Relaxed point defects in HgSrO2 (R-3m)

Each is one defect in a periodic cell, named by the atoms that it adds and removes. Nearby atoms may have rearranged, and its site needn't be the most stable one. Unless it was free, the lattice is the bulk crystal's, which may come from another functional.

One interstitial H atom (HHg12O24Sr12, charge +1), loosely relaxed in r2SCAN+rVV10:
49
Lattice="-7.6008 2.1942 -6.35 -1.9002 -7.6796 -6.35 -9.501 1.0971 6.35" pbc="T T T"
O -8.915 -5.269 -10.88
Sr -9.524 -3.225 -9.412
O -11.392 -4.437 -8.352
O -15.248 -4.396 -8.315
O -7.656 -4.434 -8.289
O -9.531 -1.078 -8.276
Hg -11.427 -4.408 -6.375
Hg -15.35 -4.37 -6.347
Hg -7.626 -4.4 -6.314
Hg -3.836 -4.436 -6.347
Hg -13.344 -1.123 -6.311
Hg -9.525 -1.085 -6.302
Hg -5.754 -1.071 -6.269
H -17.434 -3.95 -4.556
O -3.799 -4.454 -4.369
O -11.472 -4.384 -4.403
O -15.579 -4.316 -4.372
O -7.607 -4.398 -4.344
O -13.362 -1.118 -4.335
O -9.512 -1.092 -4.33
O -5.744 -1.085 -4.29
Sr -13.423 -5.45 -3.271
Sr -9.538 -5.477 -3.229
Sr -11.454 -2.222 -3.16
Sr -3.83 -2.247 -3.172
Sr -5.725 -5.508 -3.146
Sr -15.262 -2.159 -3.101
Sr -7.642 -2.244 -3.125
Sr -9.569 1.034 -3.089
Sr -13.349 1.078 -3.142
Sr -5.674 0.931 -2.864
O -13.371 -3.329 -1.974
O -11.434 -0.025 -1.969
O -9.569 -3.338 -1.945
O -5.721 -3.319 -1.938
O -7.695 -0.051 -1.923
O -3.717 -0.086 -1.911
O -15.275 0.041 -1.898
Hg -11.252 -6.466 -0.159
Hg -9.554 -3.296 0.031
Hg -11.457 -0.023 0.007
Hg -3.739 -0.07 0.064
Hg -7.676 -0.041 0.054
O -9.549 -3.289 2.009
O -11.471 0.002 1.977
O -7.637 -0.02 2.021
O -3.779 -0.039 2.033
Sr -9.56 -1.093 3.177
O -9.642 1.147 4.274

One interstitial H atom (HHg12O24Sr12, atomic moments summing to 0.7 μB), loosely relaxed in r2SCAN+rVV10:
49
Lattice="-7.6008 2.1942 -6.35 -1.9002 -7.6796 -6.35 -9.501 1.0971 6.35" pbc="T T T"
H -8.525 -5.015 -11.262
O -9.29 -5.368 -10.763
Sr -9.514 -3.236 -9.404
O -15.204 -4.394 -8.275
O -11.396 -4.427 -8.317
O -7.614 -4.388 -8.257
O -9.518 -1.072 -8.293
Hg -15.241 -4.394 -6.303
Hg -11.392 -4.4 -6.338
Hg -7.602 -4.383 -6.281
Hg -3.797 -4.427 -6.311
Hg -13.303 -1.093 -6.299
Hg -9.511 -1.12 -6.306
Hg -5.733 -1.066 -6.3
O -11.398 -4.374 -4.365
O -15.281 -4.385 -4.326
O -7.593 -4.385 -4.309
O -3.798 -4.412 -4.333
O -13.316 -1.1 -4.323
O -9.504 -1.138 -4.322
O -5.722 -1.069 -4.322
Sr -13.301 -5.487 -3.188
Sr -3.808 -2.198 -3.166
Sr -9.479 1.106 -3.223
Sr -9.51 -5.488 -3.12
Sr -5.709 -5.485 -3.118
Sr -15.211 -2.196 -3.113
Sr -11.41 -2.2 -3.133
Sr -7.608 -2.202 -3.122
Sr -13.312 1.095 -3.123
Sr -5.665 1.052 -3.012
O -11.347 0.03 -1.99
O -7.641 0.013 -1.953
O -13.313 -3.314 -1.939
O -9.513 -3.285 -1.932
O -5.694 -3.284 -1.925
O -15.226 0.002 -1.927
O -3.78 -0.028 -1.933
Hg -0.833 -0.471 -0.178
Hg -9.521 -3.312 0.041
Hg -11.385 0.007 -0.014
Hg -7.612 0.007 0.025
Hg -3.824 0.001 0.055
O -9.52 -3.34 2.017
O -11.421 -0.013 1.962
O -7.584 -0.004 1.997
O -3.836 0.018 2.038
Sr -9.502 -1.09 3.171
O -9.481 1.115 4.307
